Relaxed crystal structures

CaBeO2 (P212121), relaxed in r2SCAN:
{"group": "P2_12_12_1", "cell": {"a": 4.952, "b": 4.84, "c": 6.728}, "sites": [["Ca", "4a", -0.0061, 0.1723, 0.38], ["Be", "4a", 0.0297, 0.247, 0.8714], ["O", "4a", 0.1357, 0.0241, 0.71], ["O", "4a", 0.1746, 0.6084, 0.4595]]}
